Relaxed structures: P63cm GdInO3(10-10) on R-3m Ca2AsI(10-14)

2 cells of GdInO3(10-10) on 4 of Ca2AsI(10-14), with [1-210] along [4-40-1]; the film is strained by +2.3% and −1.5% in the plane and −0.1% along its normal. The learned potential PET-MAD placed the film on the substrate, for up to three pairs of terminations. DFT then relaxed up to 6 Å on each side of the interface, with the rest of the substrate held and the rest of the film rigid, and the same atoms of each slab alone.

The strained slab of P63cm GdInO3(10-10) alone (48 Gd, 48 In and 144 O atoms), relaxed in r2SCAN+rVV10:
240
Lattice="8.7439 8.961 0 -8.7439 8.961 0 0 0 33.6" pbc="T T F"
O -6.39 8.493 6.72
O -2.018 12.974 6.72
O 1.986 2.743 6.757
O 0.459 6.531 6.75
O -2.677 6.952 6.756
O 6.358 7.224 6.757
O 4.831 11.011 6.75
O 1.695 11.432 6.756
In 0.902 0.949 6.892
O -0.732 2.173 6.894
In 5.274 5.429 6.892
O 3.64 6.653 6.894
In -0.897 8.043 6.891
O -2.075 9.717 6.889
In 3.475 12.524 6.891
O 2.297 14.198 6.889
Gd 0.267 4.284 6.959
Gd -4.165 8.709 6.959
Gd 4.639 8.765 6.959
Gd 0.207 13.19 6.959
O -1.369 4.525 8.419
O 3.003 9.006 8.419
O -4.427 10.359 8.42
O -0.055 14.839 8.42
Gd -2.353 2.428 8.517
In -2.988 5.944 8.536
Gd -6.734 6.902 8.501
Gd 2.02 6.909 8.517
In 1.384 10.424 8.536
Gd -2.362 11.382 8.501
In 2.944 3.053 8.558
In 7.316 7.533 8.558
O -8.462 8.736 8.59
O 0.233 8.673 8.605
O -4.09 13.216 8.591
O 4.604 13.154 8.605
O 1.499 4.624 8.777
O -4.492 7.459 8.774
O 5.871 9.105 8.777
O -0.12 11.94 8.774
O -0.691 2.357 10.243
O 3.681 6.837 10.243
O -2.272 9.705 10.232
O 2.1 14.186 10.232
In 0.705 0.793 10.402
Gd -0.18 4.677 10.432
In 5.077 5.274 10.402
O -2.012 6.47 10.369
In -0.787 8.23 10.411
Gd -4.553 9.152 10.431
Gd 4.192 9.157 10.432
O -6.317 11.017 10.378
O 2.36 10.951 10.369
In 3.585 12.711 10.411
Gd -0.181 13.632 10.431
O -1.945 15.497 10.378
O 0.768 6.792 10.559
O -6.642 8.159 10.554
O 5.14 11.272 10.559
O -2.27 12.64 10.554
O -0.296 0.323 12.22
Gd -2.028 2.1 12.218
In 2.883 3.019 12.22
O -1.577 4.35 12.22
O 1.306 4.431 12.221
O 4.076 4.803 12.22
In -2.946 5.999 12.219
Gd -6.401 6.581 12.219
Gd 2.344 6.581 12.218
In 7.255 7.5 12.22
O -4.278 7.655 12.22
O 2.795 8.83 12.22
O 5.678 8.911 12.221
O -0.317 9.266 12.218
O -4.271 10.546 12.22
In 1.426 10.479 12.219
Gd -2.029 11.062 12.219
O 0.094 12.135 12.22
O 4.055 13.747 12.218
O 0.101 15.027 12.22
O 0.776 6.764 13.894
O -6.629 8.138 13.896
O 5.148 11.244 13.894
O -2.257 12.618 13.896
In 0.691 0.771 14.05
Gd -0.165 4.654 14.044
In 5.063 5.252 14.05
O -1.994 6.496 14.048
In -0.772 8.236 14.037
Gd -4.533 9.137 14.044
Gd 4.207 9.135 14.044
O -6.347 10.993 14.041
O 2.378 10.976 14.048
In 3.6 12.717 14.037
Gd -0.161 13.617 14.044
O -1.975 15.474 14.041
O -0.699 2.369 14.197
O 3.673 6.85 14.197
O -2.272 9.724 14.198
O 2.1 14.204 14.198
O 1.485 4.609 15.717
O -4.459 7.485 15.714
O 5.857 9.09 15.717
O -0.087 11.965 15.714
Gd -2.351 2.413 15.867
In 2.877 3.011 15.862
In -2.958 5.996 15.874
Gd -6.719 6.897 15.868
Gd 2.021 6.894 15.867
In 7.249 7.492 15.862
O 0.193 8.736 15.864
O -8.534 8.754 15.871
In 1.413 10.477 15.874
Gd -2.347 11.377 15.868
O -4.162 13.234 15.871
O 4.565 13.216 15.864
O -1.411 4.523 16.017
O 2.961 9.003 16.017
O -4.442 10.379 16.017
O -0.07 14.859 16.017
In 0.697 0.779 17.693
O -0.88 2.19 17.694
O 1.89 2.563 17.693
Gd 0.158 4.341 17.692
In 5.069 5.259 17.693
O 0.609 6.59 17.693
O 3.492 6.671 17.694
O -2.503 7.026 17.692
O 6.262 7.044 17.693
In -0.76 8.239 17.692
O -6.457 8.306 17.693
Gd -4.215 8.822 17.693
Gd 4.529 8.821 17.692
O -2.092 9.895 17.693
O 4.981 11.07 17.693
O 1.869 11.507 17.692
In 3.612 12.719 17.692
O -2.086 12.786 17.693
Gd 0.157 13.302 17.693
O 2.28 14.376 17.693
O -1.41 4.524 19.368
O 2.962 9.004 19.368
O -4.443 10.378 19.37
O -0.071 14.858 19.37
Gd -2.351 2.414 19.518
In 2.877 3.011 19.523
In -2.957 5.996 19.51
Gd -6.719 6.896 19.518
Gd 2.021 6.894 19.518
In 7.249 7.492 19.523
O 0.192 8.736 19.522
O -8.533 8.753 19.515
In 1.414 10.476 19.51
Gd -2.347 11.377 19.518
O -4.161 13.233 19.515
O 4.564 13.217 19.522
O 1.487 4.61 19.67
O -4.458 7.484 19.671
O 5.859 9.09 19.67
O -0.086 11.964 19.671
O -0.701 2.369 21.19
O 3.671 6.849 21.19
O -2.273 9.725 21.188
O 2.099 14.205 21.188
In 0.691 0.771 21.336
Gd -0.165 4.654 21.34
In 5.063 5.252 21.336
O -1.993 6.495 21.337
In -0.773 8.236 21.348
Gd -4.533 9.137 21.341
Gd 4.207 9.134 21.34
O -6.348 10.994 21.344
O 2.379 10.976 21.337
In 3.599 12.717 21.348
Gd -0.161 13.618 21.341
O -1.976 15.475 21.344
O 0.775 6.763 21.491
O -6.628 8.138 21.49
O 5.147 11.244 21.491
O -2.256 12.619 21.49
Gd -2.022 2.078 23.095
In 2.902 3.042 23.121
O -1.585 4.353 23.146
O 1.299 4.414 23.119
In -2.97 5.981 23.123
Gd -6.385 6.566 23.099
Gd 2.35 6.559 23.095
In 7.274 7.522 23.121
O -4.278 7.643 23.126
O 2.787 8.834 23.146
O 5.671 8.894 23.119
In 1.402 10.462 23.123
Gd -2.013 11.047 23.099
O 0.094 12.124 23.126
O -0.29 0.342 23.171
O 4.082 4.823 23.171
O -0.346 9.25 23.172
O -4.259 10.561 23.155
O 4.027 13.73 23.172
O 0.113 15.041 23.155
O 0.752 6.755 24.713
O -6.599 8.181 24.718
O 5.124 11.235 24.713
O -2.227 12.661 24.718
O -2.036 6.506 24.921
O -6.368 11.048 24.912
O 2.336 10.986 24.921
O -1.996 15.529 24.912
In 0.705 0.854 25
Gd -0.173 4.656 24.979
In 5.077 5.334 25
In -0.858 8.22 24.983
Gd -4.539 9.15 24.993
Gd 4.199 9.136 24.979
In 3.514 12.7 24.983
Gd -0.167 13.63 24.993
O -0.751 2.403 25.099
O 3.621 6.883 25.099
O -2.328 9.757 25.11
O 2.044 14.237 25.11
Gd -6.816 7.002 26.523
Gd 1.915 6.988 26.517
Gd -2.444 11.482 26.523
Gd 6.287 11.468 26.517
In 3.04 3.226 26.611
O 1.667 4.722 26.553
In -3.161 5.81 26.617
O -4.577 7.264 26.589
In 7.412 7.707 26.611
O 6.039 9.202 26.553
In 1.211 10.29 26.617
O -0.205 11.745 26.589
O -1.546 4.547 26.808
O 0.131 8.489 26.772
O -8.286 8.8 26.78
O 2.825 9.028 26.808
O -4.469 10.551 26.822
O 4.502 12.969 26.772
O -3.914 13.28 26.78
O -0.097 15.032 26.822

The interface (24 As, 48 Ca, 48 Gd, 24 I, 48 In and 144 O atoms), relaxed in r2SCAN+rVV10:
336
Lattice="8.7439 8.961 0 -8.7439 8.961 0 0 0 51.2" pbc="T T F"
I -2.186 2.826 6.517
I 2.186 2.826 6.517
I -2.186 11.787 6.517
I 2.186 11.787 6.517
Ca -4.376 5.431 6.553
Ca -0.004 5.431 6.553
Ca 4.368 5.431 6.553
As -6.562 7.234 6.582
As -2.19 7.235 6.582
As 2.182 7.234 6.582
As 6.554 7.234 6.582
Ca -0.004 14.392 6.553
Ca -0.006 0.179 6.829
Ca -4.378 9.14 6.829
Ca -0.006 9.14 6.829
Ca 4.366 9.14 6.829
Ca -6.563 7.485 9.492
Ca -2.191 7.485 9.492
Ca 2.181 7.485 9.492
Ca 6.553 7.485 9.492
As -0.002 0.432 9.713
As -4.374 9.393 9.713
As -0.002 9.393 9.713
As 4.37 9.393 9.713
I -4.372 4.909 9.758
I -0.001 4.909 9.758
I 4.372 4.909 9.758
I 0 13.87 9.758
Ca -2.186 2.34 9.913
Ca 2.186 2.34 9.913
Ca -2.186 11.3 9.913
Ca 2.186 11.3 9.913
Ca 0 0.659 12.6
Ca -4.372 9.62 12.6
Ca 0 9.62 12.6
Ca 4.372 9.62 12.6
As -2.186 2.562 12.829
As 2.186 2.562 12.829
I -6.558 7.042 12.829
I -2.186 7.042 12.829
I 2.186 7.042 12.829
I 6.558 7.042 12.829
As -2.186 11.523 12.829
As 2.186 11.523 12.829
Ca 0 4.465 13.059
Ca -4.372 13.426 13.059
Ca 0 13.426 13.059
Ca 4.372 13.426 13.059
Ca -2.186 2.792 15.728
Ca 2.186 2.792 15.728
Ca -2.186 11.753 15.728
Ca 2.186 11.753 15.728
I 0 0.214 15.958
As -4.372 4.695 15.958
As 0 4.695 15.958
As 4.372 4.695 15.958
I -4.372 9.175 15.958
I 0 9.175 15.958
I 4.372 9.175 15.958
As 0 13.656 15.958
Ca -2.186 6.598 16.187
Ca 2.186 6.598 16.187
Ca -2.186 15.559 16.187
Ca 2.186 15.559 16.187
Ca -4.394 4.902 18.816
Ca 0.007 4.909 18.78
Ca 4.393 4.944 18.816
Ca 0.003 13.89 18.796
I -2.2 2.324 19.038
I 2.218 2.326 19.029
I -2.173 11.287 19.038
As -2.197 6.773 19.124
I 2.174 11.242 19.072
As -6.557 6.818 19.163
As 2.179 6.79 19.155
As 6.593 6.825 19.159
Ca -4.363 8.697 19.245
Ca -0.006 8.64 19.319
Ca 4.364 8.673 19.296
Ca 0.026 17.675 19.276
I 0.014 4.379 21.87
I 0.095 13.349 21.906
I -4.41 4.522 22.128
I 4.322 4.53 22.083
Ca -2.267 6.972 22.073
As 4.426 9.012 22.117
As -4.29 9.077 22.064
As -0.009 0.198 22.164
Ca 6.653 7.149 22.19
As -0.046 8.996 22.226
Ca -6.386 10.991 22.299
Ca -6.547 7.201 22.432
Ca 2.166 10.766 22.374
Ca 2.202 7 22.67
Ca -2.171 10.883 23.016
Ca 6.589 11.025 22.964
In 0.636 0.712 24.601
O -1.904 6.413 24.582
O 0.94 6.655 24.563
O -6.569 8.012 24.581
In -0.689 8.226 24.596
O -6.298 10.912 24.613
O -2.246 12.59 24.596
O -1.823 15.428 24.573
O 2.395 10.863 24.65
O 5.159 11.28 24.695
In 5.162 5.295 24.808
O -0.703 2.461 24.852
Gd -0.166 4.724 24.933
O 3.811 6.851 24.938
Gd -4.614 9.104 24.901
Gd 4.218 9.175 24.922
In 3.554 12.64 24.864
O -2.324 9.651 24.962
Gd -0.206 13.618 24.956
O 2.027 13.997 24.978
In 2.861 2.961 26.443
O 1.491 4.548 26.412
In -2.896 6.034 26.436
O -4.436 7.437 26.409
In 7.279 7.504 26.43
O 5.902 9.079 26.392
O -0.094 11.924 26.396
Gd 2.076 6.854 26.522
O 0.209 8.67 26.485
O -8.508 8.764 26.49
In 1.393 10.429 26.474
O -4.167 13.197 26.546
Gd 2.053 15.804 26.508
Gd -2.294 2.435 26.568
O -4.121 4.292 26.579
Gd -2.37 11.32 26.557
O -1.379 4.573 26.764
O 2.951 8.999 26.762
O -4.47 10.383 26.764
O -0.083 14.875 26.753
O 1.928 2.526 28.346
O -2.469 6.98 28.341
O 6.315 7.026 28.317
In -0.723 8.196 28.332
O -6.427 8.286 28.341
In -8.002 9.701 28.333
O 1.884 11.444 28.324
O -0.841 2.129 28.376
Gd 0.222 4.283 28.414
O 0.637 6.566 28.352
O 3.536 6.606 28.377
Gd -4.166 8.754 28.397
Gd 4.58 8.762 28.398
O -2.04 9.847 28.37
O 4.985 11.05 28.361
In 3.634 12.685 28.364
O -2.049 12.792 28.363
Gd 0.209 13.238 28.408
In -3.629 14.195 28.356
O 2.313 14.315 28.379
O -1.379 4.492 30.026
O 2.993 8.972 30.026
O -4.412 10.346 30.028
O -0.04 14.826 30.028
Gd -2.32 2.382 30.176
In 2.908 2.979 30.182
In -2.926 5.964 30.169
Gd -6.688 6.864 30.176
Gd 2.052 6.862 30.176
In 7.28 7.46 30.182
O -8.502 8.721 30.173
O 0.223 8.704 30.18
In 1.446 10.444 30.169
Gd -2.316 11.345 30.176
O -4.13 13.201 30.173
O 4.595 13.184 30.18
O 1.518 4.578 30.328
O -4.427 7.452 30.33
O 5.89 9.058 30.328
O -0.055 11.932 30.33
O -0.669 2.337 31.849
O 3.703 6.817 31.849
O -2.242 9.693 31.846
O 2.13 14.173 31.846
In 0.722 0.739 31.994
Gd -0.134 4.621 31.999
In 5.094 5.22 31.994
O -1.962 6.463 31.995
In -0.741 8.204 32.006
Gd -4.502 9.105 32
Gd 4.238 9.102 31.999
O 2.41 10.944 31.995
O -6.317 10.962 32.003
In 3.631 12.685 32.006
Gd -0.13 13.585 32
O -1.945 15.442 32.003
O 0.806 6.731 32.149
O -6.596 8.106 32.149
O 5.178 11.211 32.149
O -2.224 12.587 32.149
O -0.265 0.291 33.825
Gd -1.997 2.068 33.824
In 2.914 2.987 33.825
O -1.546 4.317 33.825
O 1.337 4.399 33.826
O 4.107 4.771 33.825
In -2.915 5.966 33.824
Gd -6.37 6.549 33.825
Gd 2.375 6.549 33.824
In 7.286 7.467 33.825
O -4.247 7.623 33.825
O 2.826 8.798 33.825
O 5.71 8.879 33.826
O -0.286 9.234 33.824
In 1.457 10.447 33.824
O -4.24 10.514 33.825
Gd -1.998 11.03 33.825
O 0.125 12.103 33.825
O 4.086 13.715 33.824
O 0.132 14.994 33.825
O 0.807 6.732 35.5
O -6.598 8.106 35.502
O 5.179 11.212 35.5
O -2.226 12.586 35.502
Gd -0.134 4.622 35.65
In -0.74 8.204 35.642
Gd -4.502 9.105 35.65
Gd 4.238 9.102 35.65
O -6.316 10.961 35.646
In 3.632 12.684 35.642
Gd -0.13 13.585 35.65
O -1.944 15.442 35.646
In 0.722 0.739 35.655
In 5.094 5.22 35.655
O -1.963 6.464 35.654
O 2.409 10.944 35.654
O -0.668 2.337 35.802
O 3.704 6.818 35.802
O -2.241 9.692 35.803
O 2.131 14.172 35.803
O 1.516 4.577 37.322
O -4.428 7.452 37.32
O 5.889 9.057 37.322
O -0.056 11.933 37.32
Gd -2.32 2.381 37.472
In 2.908 2.979 37.468
In -2.927 5.964 37.479
Gd -6.688 6.865 37.473
Gd 2.052 6.862 37.472
In 7.28 7.46 37.468
O -8.503 8.722 37.476
O 0.224 8.703 37.469
In 1.445 10.444 37.479
Gd -2.316 11.345 37.473
O -4.131 13.202 37.476
O 4.596 13.184 37.469
O -1.38 4.491 37.623
O 2.992 8.971 37.623
O -4.41 10.347 37.622
O -0.038 14.827 37.622
In 0.728 0.747 39.298
O -0.848 2.158 39.299
O 1.921 2.531 39.298
Gd 0.189 4.308 39.297
In 5.1 5.227 39.298
O 0.64 6.558 39.298
O 3.523 6.639 39.299
O -2.472 6.994 39.297
O 6.293 7.012 39.298
In -0.729 8.207 39.298
O -6.426 8.274 39.298
Gd -4.184 8.789 39.298
Gd 4.561 8.789 39.297
O -2.061 9.863 39.298
O 5.012 11.038 39.298
O 1.9 11.474 39.297
In 3.643 12.687 39.298
O -2.054 12.754 39.298
Gd 0.188 13.27 39.298
O 2.311 14.343 39.298
O -1.379 4.501 40.933
O 2.993 8.981 40.933
O -4.405 10.36 40.938
O -0.033 14.84 40.938
Gd -2.328 2.4 41.051
In -2.938 5.949 41.082
Gd -6.703 6.871 41.053
Gd 2.044 6.88 41.051
O -8.477 8.737 41.126
O 0.213 8.685 41.134
In 1.434 10.43 41.082
Gd -2.331 11.351 41.053
In -5.814 11.959 41.094
O -4.105 13.217 41.126
O 4.585 13.166 41.134
In -1.442 16.44 41.094
O 1.52 4.566 41.239
O -4.433 7.434 41.25
O 5.892 9.047 41.239
O -0.061 11.914 41.25
O -0.649 2.355 42.685
O 3.723 6.835 42.685
O -2.281 9.66 42.692
O 2.091 14.14 42.692
Gd -0.122 4.624 42.949
O -1.914 6.39 42.878
Gd 4.25 9.105 42.949
In -7.939 9.742 42.93
O -6.23 10.933 42.895
O 2.458 10.87 42.878
In -3.567 14.222 42.93
O -1.858 15.413 42.895
O 0.845 6.711 43.041
O -6.556 8.091 43.042
In -0.771 8.137 42.952
Gd -4.505 9.095 42.963
O 5.217 11.192 43.041
O -2.184 12.572 43.042
In 3.601 12.618 42.952
Gd -0.133 13.576 42.963
Gd -1.882 2 44.463
O 1.509 4.387 44.55
Gd 2.49 6.481 44.463
O 5.881 8.867 44.55
Gd -1.937 10.912 44.466
Gd 2.435 15.393 44.466
In -3.067 5.739 44.567
O -4.241 7.42 44.56
In 1.306 10.22 44.567
O 0.131 11.901 44.56
In -5.592 12.132 44.57
In -1.22 16.612 44.57
O -0.161 0.505 44.732
O -1.706 4.223 44.699
O 4.211 4.985 44.732
O 2.666 8.704 44.699
O -0.492 9.151 44.733
O -4.134 10.717 44.74
O 3.879 13.632 44.733
O 0.238 15.197 44.74

The strained slab of P63cm GdInO3(10-10) alone (48 Gd, 48 In and 144 O atoms), relaxed in r2SCAN+rVV10:
240
Lattice="8.7439 8.961 0 -8.7439 8.961 0 0 0 33.6" pbc="T T F"
O -6.629 8.281 6.699
O 5.059 11.251 6.705
O -1.973 6.238 6.789
O 3.952 6.917 6.809
O -2.337 9.423 6.775
O 2.377 10.714 6.803
O -6.073 11.002 6.809
O -1.69 15.453 6.774
In 0.88 0.954 6.931
O 0.766 6.8 6.923
In -0.872 8.017 6.922
In 3.451 12.519 6.919
O -2.28 12.671 6.918
O 2.063 13.993 6.946
In -3.457 14.343 6.915
O -0.517 2.418 6.973
Gd -0.224 4.705 7.014
Gd -4.569 9.228 6.964
Gd 4.127 9.172 6.966
Gd -0.198 13.677 7.015
O -4.438 7.521 8.433
O 5.816 9.063 8.437
O 1.419 4.464 8.456
Gd -6.674 6.891 8.537
In 7.301 7.538 8.546
Gd -1.996 11.008 8.543
Gd 6.416 11.335 8.549
O 0.054 12.019 8.454
O 4.185 4.754 8.641
In -2.994 5.959 8.567
Gd 2.389 6.546 8.559
O -8.526 8.794 8.639
O -0.247 9.161 8.628
In 1.447 10.383 8.608
In -5.734 11.981 8.591
O 4.553 13.208 8.628
O -1.409 4.485 8.836
O 2.925 8.837 8.806
O -4.247 10.442 8.806
O -0.001 14.884 8.833
O 0.709 6.596 10.322
O -2.063 12.708 10.316
O 1.975 2.53 10.413
O -2.475 6.951 10.402
O 6.349 7.03 10.399
In -0.698 8.154 10.437
O -6.412 8.301 10.403
In -7.991 9.723 10.45
O 5.003 11.05 10.411
O 1.912 11.432 10.421
In 3.644 12.684 10.447
In -3.56 14.179 10.448
O 2.336 14.333 10.445
O -0.837 2.134 10.452
Gd 0.206 4.268 10.463
Gd -4.149 8.773 10.481
Gd 4.579 8.758 10.481
Gd 0.228 13.255 10.461
O 3.607 6.63 10.573
O -2.054 9.784 10.568
O -1.374 4.498 12.105
O 2.998 8.979 12.105
O -4.407 10.353 12.107
O -0.035 14.833 12.107
In -2.921 5.971 12.247
In 1.451 10.451 12.247
Gd -2.315 2.389 12.255
In 2.913 2.986 12.26
Gd -6.683 6.871 12.255
Gd 2.057 6.869 12.255
In 7.285 7.467 12.26
O -8.497 8.728 12.252
O 0.228 8.711 12.259
Gd -2.311 11.352 12.255
O -4.125 13.208 12.252
O 4.6 13.191 12.259
O 1.523 4.585 12.407
O -4.422 7.459 12.408
O 5.895 9.065 12.407
O -0.05 11.939 12.408
O -0.664 2.344 13.927
O 3.707 6.824 13.927
O -2.237 9.7 13.925
O 2.135 14.18 13.925
In 0.727 0.746 14.073
Gd -0.129 4.628 14.077
In 5.099 5.226 14.073
O -1.957 6.47 14.074
In -0.736 8.211 14.084
Gd -4.497 9.112 14.079
Gd 4.243 9.109 14.077
O -6.312 10.969 14.081
O 2.415 10.95 14.074
In 3.636 12.692 14.084
Gd -0.125 13.592 14.079
O -1.94 15.449 14.081
O 0.811 6.738 14.228
O -6.591 8.113 14.227
O 5.183 11.219 14.228
O -2.219 12.594 14.227
O -0.26 0.298 15.904
Gd -1.992 2.075 15.902
In 2.919 2.994 15.903
O -1.541 4.324 15.903
O 1.342 4.405 15.905
O 4.112 4.778 15.904
In -2.91 5.973 15.903
Gd -6.365 6.556 15.903
Gd 2.38 6.556 15.902
In 7.291 7.474 15.903
O -4.242 7.63 15.904
O 2.831 8.805 15.903
O 5.715 8.886 15.905
O -0.281 9.241 15.902
O -4.235 10.521 15.904
In 1.462 10.454 15.903
Gd -1.993 11.037 15.903
O 0.13 12.11 15.904
O 4.091 13.722 15.902
O 0.137 15.001 15.904
O 0.812 6.739 17.578
O -6.593 8.113 17.58
O 5.184 11.219 17.578
O -2.221 12.593 17.58
In 0.727 0.746 17.733
Gd -0.129 4.629 17.728
In 5.099 5.226 17.733
O -1.958 6.471 17.732
In -0.735 8.211 17.721
Gd -4.497 9.112 17.728
Gd 4.243 9.109 17.728
O -6.311 10.968 17.725
O 2.414 10.951 17.732
In 3.637 12.691 17.721
Gd -0.125 13.592 17.728
O -1.939 15.449 17.725
O -0.663 2.344 17.88
O 3.709 6.825 17.88
O -2.236 9.699 17.882
O 2.136 14.179 17.882
O 1.522 4.584 19.401
O -4.423 7.46 19.398
O 5.894 9.065 19.401
O -0.051 11.94 19.398
In 2.913 2.986 19.546
In 7.285 7.467 19.546
O 0.229 8.71 19.547
O 4.601 13.191 19.547
Gd -2.314 2.388 19.55
In -2.922 5.971 19.558
Gd -6.683 6.872 19.552
Gd 2.057 6.869 19.55
O -8.498 8.729 19.555
In 1.45 10.451 19.558
Gd -2.311 11.352 19.552
O -4.126 13.209 19.555
O -1.375 4.498 19.701
O 2.997 8.978 19.701
O -4.405 10.354 19.7
O -0.033 14.834 19.7
In 0.733 0.753 21.377
O -0.843 2.165 21.378
O 1.926 2.538 21.377
Gd 0.194 4.315 21.375
In 5.105 5.234 21.377
O 0.645 6.565 21.377
O 3.528 6.646 21.378
O -2.467 7.001 21.375
O 6.298 7.019 21.377
In -0.724 8.214 21.376
O -6.421 8.281 21.377
Gd -4.179 8.796 21.377
Gd 4.566 8.796 21.375
O -2.056 9.87 21.377
O 5.017 11.045 21.377
O 1.905 11.481 21.375
In 3.648 12.694 21.376
O -2.049 12.761 21.377
Gd 0.193 13.277 21.377
O 2.316 14.35 21.377
O -1.374 4.508 23.012
O 2.998 8.988 23.012
O -4.4 10.367 23.017
O -0.028 14.847 23.017
Gd -2.323 2.407 23.129
Gd -6.698 6.878 23.131
Gd 2.049 6.887 23.129
Gd -2.326 11.358 23.131
In -2.933 5.956 23.16
O -8.472 8.744 23.205
O 0.218 8.693 23.213
In 1.439 10.437 23.16
In -5.809 11.966 23.172
O -4.1 13.225 23.205
O 4.59 13.173 23.213
In -1.437 16.447 23.172
O 1.525 4.573 23.317
O -4.428 7.441 23.328
O 5.897 9.054 23.317
O -0.056 11.921 23.328
O -0.644 2.362 24.763
O 3.727 6.842 24.763
O -2.276 9.667 24.771
O 2.096 14.147 24.771
Gd -0.117 4.631 25.027
O -1.909 6.397 24.956
In -0.766 8.144 25.03
Gd -4.5 9.102 25.042
Gd 4.255 9.112 25.027
In -7.934 9.749 25.008
O -6.225 10.94 24.973
O 2.463 10.877 24.956
In 3.606 12.625 25.03
Gd -0.128 13.583 25.042
In -3.562 14.229 25.008
O -1.853 15.42 24.973
O 0.85 6.718 25.119
O -6.551 8.098 25.121
O 5.222 11.199 25.119
O -2.179 12.579 25.121
Gd -1.877 2.007 26.541
Gd 2.494 6.488 26.541
Gd -1.932 10.919 26.544
Gd 2.44 15.4 26.544
O 1.514 4.394 26.628
In -3.062 5.746 26.646
O -4.236 7.427 26.639
O 5.886 8.874 26.628
In 1.311 10.226 26.646
O 0.137 11.908 26.639
In -5.587 12.139 26.648
In -1.215 16.619 26.648
O -0.156 0.512 26.81
O -1.701 4.23 26.778
O 4.216 4.992 26.81
O 2.671 8.711 26.778
O -0.487 9.158 26.812
O -4.129 10.724 26.818
O 3.885 13.639 26.812
O 0.243 15.204 26.818
